Relaxed structures from a DFT study of Nb on Zr's site in free-standing monolayer ZrNCl (β)

They can include metastable forms and reference structures, such as a clean host or a free molecule. Learned potentials proposed many of the starting structures, and made any amorphous part.

A slab (Cl54N54NbZr53, charge -1, net moment 2 μB), relaxed in r2SCAN+rVV10:
162
Lattice="16.2167 9.3627 0 -16.2167 9.3627 0 0 0 22" pbc="T T F"
Cl -3.601 2.079 7.877
Cl -0.001 2.076 7.865
Cl 3.601 2.079 7.877
Cl -9.009 5.202 7.889
Cl -5.403 5.2 7.89
Cl -1.802 5.196 7.887
Cl 1.801 5.196 7.887
Cl 5.403 5.2 7.89
Cl 9.009 5.202 7.889
Cl -14.42 8.325 7.865
Cl -10.817 8.325 7.887
Cl -7.208 8.323 7.891
Cl -3.604 8.323 7.891
Cl 0 8.324 7.889
Cl 3.603 8.323 7.891
Cl 7.208 8.323 7.891
Cl 10.817 8.325 7.888
Cl 14.419 8.326 7.865
Cl -9.012 11.442 7.89
Cl -5.406 11.444 7.891
Cl -1.802 11.447 7.89
Cl 1.801 11.447 7.89
Cl 5.405 11.444 7.891
Cl 9.012 11.442 7.89
Cl -3.599 14.569 7.888
Cl 0 14.568 7.877
Cl 3.599 14.568 7.887
Zr -1.817 1.049 9.664
Zr 1.816 1.049 9.664
Zr -7.207 4.161 9.707
Zr -3.604 4.163 9.706
Zr 0 4.167 9.697
Zr 3.604 4.163 9.706
Zr 7.207 4.161 9.707
Zr -12.609 7.28 9.697
Zr -9.007 7.281 9.707
Zr -5.405 7.283 9.709
Zr -1.803 7.286 9.707
Zr 1.802 7.286 9.707
Zr 5.405 7.283 9.708
Zr 9.006 7.281 9.707
Zr 12.609 7.28 9.698
Zr -10.81 10.403 9.706
Zr -7.208 10.403 9.709
Zr -3.605 10.404 9.709
Zr 0 10.404 9.707
Zr 3.604 10.404 9.709
Zr 7.207 10.403 9.709
Zr 10.809 10.403 9.707
Zr -5.408 13.523 9.707
Zr -1.803 13.523 9.706
Zr 1.803 13.523 9.706
Zr 5.408 13.522 9.707
Zr 0 16.629 9.664
N 0 0 10.108
N -5.403 3.119 10.148
N -1.797 3.108 10.142
N 1.797 3.108 10.142
N 5.402 3.119 10.148
N -10.81 6.242 10.147
N 0 6.243 10.147
N 10.81 6.242 10.147
N -12.628 9.366 10.142
N 12.627 9.366 10.142
N 0 12.488 10.148
N -1.793 15.616 10.142
N 1.792 15.616 10.142
N -7.206 6.241 10.152
N -3.603 6.24 10.151
N 3.602 6.24 10.151
N 7.205 6.241 10.152
N -9.012 9.363 10.151
N -5.406 9.363 10.154
N -1.802 9.365 10.152
N 1.801 9.365 10.152
N 5.405 9.363 10.154
N 9.012 9.363 10.151
N -7.21 12.483 10.152
N -3.602 12.486 10.151
N 3.602 12.486 10.151
N 7.209 12.483 10.152
N -1.727 0.997 11.849
N 1.726 0.997 11.849
N 0 16.732 11.849
N -7.201 4.158 11.873
N -3.592 4.157 11.869
N 0 4.162 11.863
N 3.591 4.157 11.868
N 7.2 4.158 11.872
N -12.613 7.282 11.864
N -9.008 7.28 11.873
N -5.403 7.281 11.874
N -1.801 7.286 11.873
N 1.8 7.285 11.872
N 5.402 7.281 11.874
N 9.007 7.28 11.873
N 12.613 7.282 11.864
N -10.821 10.395 11.868
N -7.211 10.402 11.874
N -3.604 10.407 11.874
N 0 10.411 11.873
N 3.604 10.407 11.874
N 7.21 10.402 11.874
N 10.821 10.395 11.869
N -5.409 13.524 11.873
N -1.804 13.537 11.869
N 1.804 13.537 11.869
N 5.408 13.524 11.873
Nb 0 0.001 12.149
Zr -5.397 3.116 12.312
Zr -1.787 3.117 12.302
Zr 1.786 3.117 12.302
Zr 5.397 3.116 12.311
Zr -10.806 6.239 12.314
Zr -7.204 6.24 12.318
Zr -3.6 6.241 12.316
Zr 0 6.248 12.314
Zr 3.599 6.241 12.316
Zr 7.203 6.239 12.318
Zr 10.806 6.239 12.314
Zr -12.624 9.352 12.302
Zr -9.013 9.36 12.316
Zr -5.406 9.363 12.319
Zr -1.802 9.368 12.318
Zr 1.801 9.368 12.318
Zr 5.405 9.363 12.319
Zr 9.013 9.36 12.316
Zr 12.624 9.352 12.302
Zr -7.212 12.482 12.318
Zr -3.605 12.489 12.316
Zr 0 12.494 12.312
Zr 3.604 12.489 12.316
Zr 7.212 12.482 12.318
Zr -1.806 15.62 12.302
Zr 1.806 15.62 12.302
Cl 0 2.02 14.077
Cl -3.562 2.057 14.106
Cl 3.561 2.056 14.106
Cl -9.008 5.201 14.134
Cl -5.394 5.192 14.133
Cl -1.791 5.186 14.128
Cl 1.791 5.185 14.127
Cl 5.393 5.191 14.132
Cl 9.007 5.201 14.134
Cl -10.831 8.322 14.128
Cl -7.21 8.32 14.135
Cl -3.6 8.323 14.135
Cl 0 8.325 14.134
Cl 3.6 8.322 14.135
Cl 7.209 8.32 14.135
Cl 10.83 8.322 14.128
Cl -14.468 8.354 14.077
Cl 14.468 8.354 14.077
Cl -9.025 11.439 14.132
Cl -5.407 11.447 14.135
Cl 5.407 11.447 14.135
Cl 9.024 11.438 14.133
Cl -1.799 11.46 14.133
Cl 1.799 11.46 14.132
Cl -3.595 14.582 14.128
Cl 0 14.613 14.106
Cl 3.595 14.582 14.128

A slab (Cl54N54NbZr53, charge -1), relaxed in r2SCAN+rVV10:
162
Lattice="16.2167 9.3627 0 -16.2167 9.3627 0 0 0 22" pbc="T T F"
Cl -3.601 2.078 7.876
Cl 0 2.075 7.865
Cl 3.602 2.078 7.877
Cl -9.011 5.203 7.888
Cl -5.402 5.2 7.893
Cl -1.8 5.197 7.89
Cl 1.801 5.195 7.885
Cl 5.401 5.199 7.893
Cl 9.008 5.201 7.892
Cl -14.419 8.324 7.861
Cl -10.818 8.325 7.89
Cl -7.208 8.323 7.894
Cl -3.603 8.324 7.889
Cl 0 8.324 7.892
Cl 3.603 8.322 7.894
Cl 7.206 8.322 7.888
Cl 10.816 8.323 7.89
Cl 14.419 8.325 7.865
Cl -9.012 11.442 7.887
Cl -5.405 11.445 7.893
Cl -1.801 11.448 7.893
Cl 1.802 11.447 7.887
Cl 5.405 11.445 7.894
Cl 9.012 11.442 7.893
Cl -3.598 14.568 7.885
Cl 0.001 14.568 7.877
Cl 3.598 14.57 7.89
Zr -1.824 1.053 9.665
Zr -7.21 4.163 9.709
Zr -3.603 4.158 9.708
Zr 0.007 4.17 9.698
Zr 3.601 4.165 9.707
Zr -12.616 7.285 9.698
Zr -9.007 7.277 9.708
Zr -5.401 7.285 9.71
Zr -1.806 7.289 9.707
Zr 1.802 7.281 9.708
Zr 5.408 7.284 9.71
Zr 9.001 7.283 9.708
Zr -14.402 10.404 9.661
Zr -10.804 10.406 9.706
Zr -7.21 10.405 9.71
Zr -3.604 10.401 9.71
Zr 0.004 10.406 9.708
Zr 3.601 10.405 9.71
Zr 7.208 10.398 9.71
Zr 10.814 10.404 9.708
Zr -9.01 13.519 9.708
Zr -5.404 13.525 9.708
Zr -1.806 13.526 9.707
Zr 1.803 13.517 9.706
Zr 5.411 13.525 9.708
Zr -3.608 16.635 9.698
Zr 0.005 16.633 9.661
N -0.014 0.007 10.108
N -5.41 3.123 10.148
N -1.783 3.116 10.14
N 1.8 3.091 10.143
N 5.395 3.123 10.149
N -10.823 6.248 10.147
N -0.01 6.249 10.148
N 10.8 6.246 10.148
N 12.628 9.349 10.14
N -12.617 9.376 10.144
N -0.007 12.492 10.149
N -1.778 15.623 10.143
N 1.79 15.603 10.145
N -7.199 6.246 10.153
N -3.601 6.232 10.152
N 3.609 6.243 10.152
N 7.204 6.232 10.153
N -9.01 9.355 10.152
N -5.412 9.367 10.155
N -1.795 9.371 10.153
N 1.802 9.357 10.153
N 5.398 9.367 10.155
N 9.018 9.367 10.152
N -7.202 12.488 10.153
N -3.601 12.479 10.152
N 3.61 12.49 10.152
N 7.208 12.475 10.153
N 1.723 1.014 11.849
N -0.018 16.728 11.849
N -1.709 0.986 11.85
N 3.602 4.149 11.87
N -7.192 4.152 11.873
N -3.589 4.169 11.87
N -0.01 4.157 11.864
N 7.201 4.166 11.874
N -12.605 7.277 11.864
N -9.007 7.29 11.873
N -5.411 7.279 11.875
N -1.793 7.281 11.874
N 1.801 7.295 11.873
N 5.394 7.275 11.875
N 9.014 7.274 11.874
N 12.613 7.293 11.864
N -10.833 10.389 11.869
N -7.204 10.396 11.875
N -3.602 10.416 11.876
N -0.007 10.407 11.874
N 3.611 10.403 11.876
N 7.208 10.41 11.875
N 10.811 10.388 11.87
N -5.417 13.52 11.873
N -1.793 13.531 11.87
N 5.4 13.52 11.873
N 1.804 13.551 11.869
Nb -16.204 9.356 12.148
Zr -5.39 3.112 12.31
Zr -1.793 3.111 12.301
Zr 1.784 3.127 12.304
Zr -10.801 6.237 12.314
Zr -7.207 6.236 12.318
Zr -3.6 6.246 12.317
Zr 0.004 6.246 12.314
Zr 3.595 6.237 12.317
Zr 7.203 6.244 12.319
Zr -12.629 9.349 12.302
Zr -9.013 9.365 12.317
Zr -5.401 9.362 12.32
Zr -1.805 9.366 12.319
Zr 1.802 9.372 12.318
Zr 5.409 9.36 12.32
Zr 9.008 9.357 12.316
Zr 12.626 9.361 12.301
Zr -10.814 12.477 12.313
Zr -7.215 12.479 12.318
Zr -3.605 12.494 12.317
Zr 0.005 12.49 12.313
Zr 3.6 12.486 12.317
Zr 7.212 12.487 12.318
Zr -5.407 15.6 12.314
Zr -1.816 15.617 12.305
Zr 1.805 15.627 12.302
Cl 0.002 2.022 14.079
Cl -3.559 2.056 14.11
Cl 3.561 2.054 14.105
Cl -9.007 5.201 14.137
Cl -5.393 5.192 14.131
Cl -1.791 5.185 14.125
Cl 1.792 5.187 14.132
Cl 5.394 5.191 14.131
Cl 9.007 5.2 14.133
Cl -10.832 8.321 14.127
Cl -7.21 8.32 14.133
Cl -3.6 8.323 14.139
Cl 0.001 8.326 14.133
Cl 3.6 8.322 14.134
Cl 7.208 8.32 14.139
Cl 10.83 8.322 14.125
Cl -14.472 8.357 14.08
Cl 14.467 8.351 14.079
Cl -9.025 11.437 14.137
Cl -5.407 11.447 14.134
Cl 5.406 11.448 14.133
Cl 9.024 11.438 14.13
Cl -1.798 11.46 14.131
Cl 1.8 11.461 14.137
Cl -3.596 14.581 14.132
Cl 0 14.615 14.105
Cl 3.595 14.583 14.127

A slab (Cl54N54NbZr53, charge -1, net moment 2 μB), relaxed in HSE06:
162
Lattice="16.2183 9.3637 0 -16.2183 9.3637 0 0 0 22" pbc="T T F"
Cl -3.601 2.081 7.891
Cl 0.001 2.075 7.88
Cl 3.601 2.079 7.892
Cl -9.009 5.201 7.904
Cl -5.404 5.201 7.905
Cl -1.802 5.198 7.902
Cl 1.802 5.197 7.902
Cl 5.403 5.2 7.905
Cl 9.008 5.201 7.904
Cl -14.423 8.329 7.88
Cl -10.817 8.326 7.902
Cl -7.208 8.323 7.906
Cl -3.604 8.324 7.906
Cl 0 8.325 7.904
Cl 3.604 8.324 7.905
Cl 7.208 8.323 7.906
Cl 10.815 8.325 7.901
Cl 14.424 8.327 7.879
Cl -9.013 11.443 7.905
Cl -5.407 11.445 7.906
Cl -1.802 11.448 7.904
Cl 1.802 11.448 7.904
Cl 5.407 11.445 7.906
Cl 9.013 11.443 7.905
Cl -3.6 14.569 7.901
Cl -0.001 14.569 7.891
Cl 3.601 14.568 7.901
Zr -1.819 1.05 9.674
Zr 1.818 1.05 9.674
Zr -7.207 4.161 9.72
Zr -3.605 4.163 9.719
Zr 0 4.168 9.708
Zr 3.604 4.164 9.718
Zr 7.207 4.161 9.72
Zr -12.609 7.28 9.709
Zr -9.007 7.282 9.719
Zr -5.405 7.283 9.721
Zr -1.802 7.286 9.719
Zr 1.802 7.286 9.719
Zr 5.405 7.283 9.721
Zr 9.007 7.281 9.719
Zr 12.609 7.28 9.708
Zr -10.81 10.404 9.719
Zr -7.208 10.403 9.721
Zr -3.605 10.405 9.721
Zr 0 10.405 9.719
Zr 3.605 10.405 9.721
Zr 7.208 10.403 9.721
Zr 10.81 10.403 9.718
Zr -5.409 13.523 9.719
Zr -1.804 13.524 9.718
Zr 1.803 13.525 9.719
Zr 5.409 13.523 9.719
Zr 0 16.628 9.674
N 0 0.001 10.111
N -1.797 3.109 10.145
N 1.796 3.109 10.145
N -12.628 9.365 10.146
N 12.628 9.365 10.144
N -1.794 15.617 10.144
N 1.794 15.617 10.144
N -5.404 3.119 10.153
N 5.403 3.12 10.153
N -10.809 6.241 10.152
N -7.206 6.241 10.158
N -3.603 6.241 10.156
N 0 6.246 10.151
N 3.603 6.241 10.156
N 7.206 6.241 10.157
N 10.809 6.241 10.151
N -9.012 9.364 10.156
N -5.406 9.364 10.159
N -1.802 9.366 10.157
N 1.802 9.366 10.157
N 5.406 9.364 10.159
N 9.012 9.364 10.156
N -7.211 12.483 10.157
N -3.603 12.487 10.155
N 0 12.488 10.152
N 3.603 12.487 10.155
N 7.21 12.484 10.157
N -1.724 0.995 11.839
N 1.723 0.995 11.84
N 0 16.738 11.84
N -7.201 4.158 11.868
N -3.593 4.158 11.863
N 0 4.163 11.857
N 3.592 4.158 11.863
N 7.201 4.158 11.868
N -12.614 7.282 11.857
N -9.008 7.28 11.868
N -5.403 7.281 11.87
N -1.801 7.287 11.868
N 1.801 7.286 11.867
N 5.403 7.282 11.87
N 9.008 7.28 11.868
N 12.613 7.283 11.857
N -10.822 10.396 11.863
N -7.211 10.402 11.87
N -3.604 10.408 11.87
N 0 10.412 11.868
N 3.604 10.408 11.87
N 7.211 10.402 11.87
N 10.822 10.395 11.863
N -5.41 13.525 11.868
N -1.805 13.538 11.863
N 1.805 13.538 11.863
N 5.41 13.525 11.868
Nb 0 0.001 12.125
Zr -5.396 3.116 12.298
Zr -1.785 3.117 12.287
Zr 1.786 3.117 12.287
Zr 5.396 3.116 12.298
Zr -10.807 6.239 12.301
Zr -7.204 6.24 12.306
Zr -3.599 6.241 12.304
Zr 0 6.249 12.301
Zr 3.599 6.241 12.303
Zr 7.204 6.24 12.306
Zr 10.807 6.24 12.301
Zr -12.627 9.352 12.287
Zr -9.014 9.361 12.304
Zr -5.406 9.364 12.308
Zr -1.801 9.369 12.305
Zr 1.801 9.369 12.305
Zr 5.406 9.364 12.308
Zr 9.014 9.36 12.304
Zr 12.627 9.352 12.287
Zr -7.213 12.483 12.306
Zr -3.605 12.49 12.304
Zr 0 12.496 12.298
Zr 3.605 12.49 12.303
Zr 7.213 12.483 12.306
Zr -1.806 15.623 12.286
Zr 1.806 15.623 12.287
Cl 0 2.017 14.055
Cl -3.558 2.054 14.088
Cl 3.557 2.054 14.088
Cl -9.008 5.201 14.119
Cl -5.394 5.191 14.118
Cl -1.792 5.186 14.112
Cl 1.791 5.187 14.112
Cl 5.393 5.191 14.118
Cl 9.008 5.201 14.119
Cl -10.832 8.322 14.112
Cl -7.21 8.321 14.121
Cl -3.6 8.324 14.121
Cl 0 8.326 14.119
Cl 3.6 8.324 14.121
Cl 7.209 8.32 14.121
Cl 10.832 8.321 14.112
Cl -14.472 8.354 14.055
Cl 14.47 8.355 14.055
Cl -9.027 11.439 14.118
Cl -5.408 11.448 14.121
Cl 5.408 11.447 14.121
Cl 9.026 11.439 14.118
Cl -1.798 11.461 14.118
Cl 1.799 11.461 14.118
Cl -3.596 14.583 14.112
Cl 0 14.619 14.087
Cl 3.595 14.584 14.112

A slab (Cl54N54NbZr53, charge -2, net moment 1 μB), relaxed in r2SCAN+rVV10:
162
Lattice="16.2167 9.3627 0 -16.2167 9.3627 0 0 0 22" pbc="T T F"
Cl -3.6 2.079 7.867
Cl 0 2.074 7.857
Cl 3.6 2.079 7.868
Cl -9.008 5.201 7.878
Cl -5.402 5.2 7.88
Cl -1.801 5.198 7.878
Cl 1.801 5.197 7.875
Cl 5.401 5.199 7.88
Cl 9.007 5.2 7.879
Cl -14.42 8.326 7.856
Cl -10.816 8.325 7.877
Cl -7.208 8.322 7.881
Cl -3.604 8.324 7.879
Cl 0 8.326 7.879
Cl 3.603 8.323 7.881
Cl 7.206 8.322 7.879
Cl 10.815 8.323 7.878
Cl 14.421 8.326 7.857
Cl -9.013 11.442 7.878
Cl -5.406 11.444 7.881
Cl -1.802 11.448 7.88
Cl 1.802 11.447 7.878
Cl 5.406 11.444 7.881
Cl 9.012 11.442 7.88
Cl -3.6 14.567 7.875
Cl 0 14.569 7.868
Cl 3.6 14.568 7.877
Zr -1.822 1.052 9.669
Zr -7.208 4.162 9.71
Zr -3.603 4.16 9.71
Zr 0.003 4.17 9.7
Zr 3.601 4.164 9.709
Zr -12.611 7.281 9.7
Zr -9.006 7.279 9.709
Zr -5.402 7.284 9.711
Zr -1.805 7.288 9.709
Zr 1.802 7.284 9.709
Zr 5.406 7.284 9.711
Zr 9.003 7.282 9.709
Zr -14.4 10.409 9.667
Zr -10.807 10.404 9.709
Zr -7.21 10.403 9.711
Zr -3.605 10.402 9.711
Zr 0.002 10.406 9.709
Zr 3.603 10.405 9.711
Zr 7.208 10.4 9.711
Zr 10.813 10.403 9.71
Zr -9.011 13.521 9.709
Zr -5.407 13.523 9.709
Zr -1.805 13.525 9.709
Zr 1.803 13.521 9.709
Zr 5.41 13.523 9.709
Zr -3.61 16.638 9.7
Zr 0.002 16.629 9.667
N -0.007 0.004 10.102
N -5.407 3.122 10.143
N -1.788 3.115 10.135
N 1.796 3.103 10.137
N 5.399 3.122 10.143
N -10.813 6.243 10.142
N -7.201 6.244 10.147
N -3.602 6.236 10.146
N 3.606 6.242 10.146
N 7.204 6.236 10.147
N 10.801 6.242 10.142
N -0.005 6.251 10.142
N -12.62 9.368 10.137
N -9.011 9.358 10.146
N -5.41 9.365 10.149
N -1.798 9.37 10.147
N 1.802 9.362 10.147
N 5.402 9.365 10.149
N 9.015 9.365 10.146
N 12.626 9.354 10.135
N -7.207 12.485 10.147
N -3.602 12.482 10.146
N -0.004 12.489 10.143
N 3.607 12.488 10.146
N 7.209 12.478 10.147
N -1.789 15.619 10.137
N 1.795 15.609 10.137
N -1.722 0.994 11.851
N 1.728 1.007 11.851
N -7.196 4.155 11.874
N -3.592 4.165 11.87
N -0.005 4.163 11.866
N 3.598 4.155 11.87
N 7.201 4.162 11.875
N -12.606 7.278 11.866
N -9.006 7.285 11.874
N -5.407 7.28 11.876
N -1.797 7.285 11.875
N 1.801 7.292 11.874
N 5.398 7.278 11.876
N 9.009 7.277 11.874
N 12.61 7.286 11.866
N -10.825 10.392 11.87
N -7.207 10.399 11.876
N -3.604 10.412 11.876
N -0.004 10.409 11.874
N 3.608 10.405 11.876
N 7.209 10.406 11.876
N 10.814 10.392 11.87
N -5.414 13.52 11.874
N -1.799 13.532 11.87
N 1.805 13.542 11.87
N 5.405 13.521 11.874
N -0.008 16.726 11.851
Nb -16.212 9.36 12.138
Zr -5.393 3.114 12.305
Zr -1.79 3.114 12.295
Zr 1.785 3.121 12.296
Zr -10.804 6.238 12.308
Zr -7.205 6.238 12.313
Zr -3.599 6.243 12.311
Zr 0.002 6.248 12.308
Zr 3.596 6.239 12.311
Zr 7.203 6.241 12.313
Zr 10.807 6.238 12.308
Zr -12.627 9.351 12.295
Zr -9.014 9.362 12.311
Zr -5.404 9.362 12.315
Zr -1.803 9.367 12.313
Zr 1.801 9.371 12.313
Zr 5.407 9.362 12.315
Zr 9.01 9.358 12.311
Zr 12.625 9.356 12.295
Zr -10.818 12.477 12.306
Zr -7.214 12.48 12.313
Zr -3.605 12.492 12.311
Zr 0.002 12.493 12.306
Zr 3.602 12.488 12.311
Zr 7.212 12.484 12.312
Zr -1.81 15.619 12.296
Zr 1.805 15.623 12.295
Cl 0 2.025 14.083
Cl -3.563 2.057 14.114
Cl 3.562 2.057 14.111
Cl -9.007 5.2 14.143
Cl -5.394 5.192 14.139
Cl -1.792 5.188 14.133
Cl 1.792 5.189 14.136
Cl 5.394 5.192 14.139
Cl 9.006 5.2 14.141
Cl -10.829 8.321 14.134
Cl -7.209 8.32 14.142
Cl -3.601 8.324 14.144
Cl 0 8.327 14.141
Cl 3.6 8.323 14.142
Cl 7.208 8.32 14.144
Cl 10.828 8.321 14.133
Cl -14.467 8.353 14.083
Cl 14.464 8.35 14.083
Cl -9.025 11.438 14.142
Cl -5.408 11.446 14.142
Cl 5.407 11.447 14.142
Cl 9.024 11.438 14.139
Cl -1.799 11.459 14.14
Cl 1.799 11.46 14.142
Cl -3.597 14.58 14.137
Cl 0 14.612 14.112
Cl 3.596 14.581 14.134

A slab (Cl54N54NbZr53, charge -2, net moment 1 μB), relaxed in HSE06:
162
Lattice="16.2183 9.3637 0 -16.2183 9.3637 0 0 0 22" pbc="T T F"
Cl -3.601 2.079 7.882
Cl -0.001 2.073 7.87
Cl 3.602 2.079 7.881
Cl -9.008 5.201 7.892
Cl -5.402 5.2 7.894
Cl -1.802 5.201 7.891
Cl 1.801 5.2 7.889
Cl 5.402 5.201 7.894
Cl 9.006 5.2 7.894
Cl -14.423 8.326 7.869
Cl -10.816 8.325 7.89
Cl -7.208 8.323 7.896
Cl -3.604 8.325 7.893
Cl 0 8.328 7.893
Cl 3.603 8.325 7.896
Cl 7.206 8.323 7.894
Cl 10.815 8.324 7.891
Cl 14.422 8.327 7.87
Cl -9.013 11.443 7.892
Cl -5.407 11.445 7.895
Cl -1.802 11.449 7.895
Cl 1.802 11.448 7.892
Cl 5.407 11.444 7.895
Cl 9.013 11.442 7.895
Cl -3.602 14.568 7.889
Cl 0.001 14.57 7.881
Cl 3.601 14.568 7.891
Zr 1.818 1.048 9.677
Zr -1.824 1.054 9.68
Zr -7.208 4.163 9.722
Zr -3.604 4.161 9.722
Zr 0.003 4.17 9.712
Zr 3.602 4.165 9.721
Zr 7.206 4.159 9.722
Zr -12.611 7.282 9.712
Zr -9.008 7.279 9.721
Zr -5.403 7.284 9.723
Zr -1.804 7.29 9.721
Zr 1.801 7.285 9.722
Zr 5.406 7.284 9.724
Zr 9.004 7.283 9.722
Zr -10.809 10.404 9.721
Zr -7.21 10.405 9.723
Zr -3.606 10.404 9.723
Zr 0.002 10.407 9.722
Zr 3.603 10.407 9.724
Zr 7.208 10.401 9.724
Zr 10.814 10.403 9.723
Zr -5.408 13.524 9.722
Zr -1.805 13.528 9.722
Zr 1.802 13.523 9.722
Zr 5.411 13.524 9.721
Zr -3.613 16.639 9.712
Zr 0.002 16.627 9.678
N -1.789 3.119 10.138
N 1.799 3.104 10.139
N 5.399 3.121 10.147
N 10.799 6.24 10.147
N -0.006 6.251 10.146
N -12.623 9.37 10.139
N 12.629 9.354 10.138
N 16.21 9.365 10.103
N -0.005 12.488 10.147
N 10.809 12.485 10.147
N -1.793 15.624 10.139
N 1.8 15.611 10.139
N 5.405 15.604 10.146
N -7.203 6.245 10.152
N -3.601 6.238 10.151
N 3.605 6.245 10.151
N 7.205 6.237 10.152
N -9.01 9.359 10.151
N -5.411 9.365 10.154
N -1.8 9.372 10.152
N 1.804 9.363 10.152
N 5.401 9.365 10.154
N 9.014 9.367 10.151
N -7.209 12.487 10.152
N -3.602 12.484 10.151
N 3.606 12.49 10.151
N 7.212 12.479 10.152
N 1.729 1.005 11.842
N 14.497 10.353 11.844
N -0.01 16.734 11.843
N -7.198 4.154 11.87
N -3.59 4.166 11.865
N -0.006 4.166 11.86
N 3.597 4.154 11.866
N 7.203 4.162 11.87
N -9.005 7.285 11.87
N -5.408 7.282 11.872
N -1.799 7.285 11.87
N 1.803 7.293 11.87
N 5.398 7.281 11.872
N 9.008 7.276 11.87
N 12.612 7.286 11.862
N -10.827 10.396 11.865
N -7.209 10.398 11.872
N -3.603 10.412 11.872
N -0.005 10.412 11.87
N 3.607 10.405 11.872
N 7.211 10.407 11.872
N 10.813 10.395 11.866
N -5.417 13.523 11.87
N -1.802 13.532 11.866
N 1.808 13.543 11.865
N 5.406 13.524 11.87
N 3.61 16.641 11.861
Nb -16.212 9.363 12.115
Zr -5.392 3.114 12.292
Zr -1.789 3.112 12.281
Zr 1.783 3.12 12.282
Zr 5.398 3.115 12.294
Zr -10.805 6.239 12.296
Zr -7.205 6.238 12.301
Zr -3.6 6.244 12.299
Zr 0.002 6.249 12.296
Zr 3.596 6.239 12.299
Zr 7.202 6.241 12.301
Zr 10.808 6.239 12.296
Zr -12.629 9.35 12.281
Zr -9.016 9.362 12.299
Zr -5.404 9.364 12.303
Zr -1.803 9.368 12.301
Zr 1.8 9.372 12.301
Zr 5.408 9.363 12.303
Zr 9.012 9.358 12.299
Zr 12.627 9.356 12.282
Zr -7.215 12.481 12.301
Zr -3.606 12.493 12.299
Zr 0.002 12.497 12.293
Zr 3.603 12.489 12.299
Zr 7.213 12.485 12.301
Zr -1.809 15.622 12.283
Zr 1.803 15.627 12.281
Cl 0.002 2.022 14.065
Cl -3.558 2.057 14.098
Cl 3.558 2.054 14.095
Cl -9.007 5.201 14.128
Cl -5.394 5.192 14.126
Cl -1.792 5.188 14.119
Cl 1.792 5.189 14.122
Cl 5.393 5.191 14.126
Cl 9.006 5.2 14.127
Cl -10.831 8.323 14.121
Cl -7.21 8.32 14.128
Cl -3.601 8.325 14.13
Cl 0 8.328 14.127
Cl 3.6 8.324 14.128
Cl 7.208 8.32 14.131
Cl 10.828 8.322 14.12
Cl -14.471 8.358 14.065
Cl 14.467 8.352 14.066
Cl -9.027 11.439 14.128
Cl -5.409 11.447 14.129
Cl 5.408 11.448 14.129
Cl 9.026 11.44 14.125
Cl -1.799 11.461 14.125
Cl 1.799 11.462 14.128
Cl -3.597 14.581 14.122
Cl -0.001 14.618 14.096
Cl 3.597 14.582 14.119
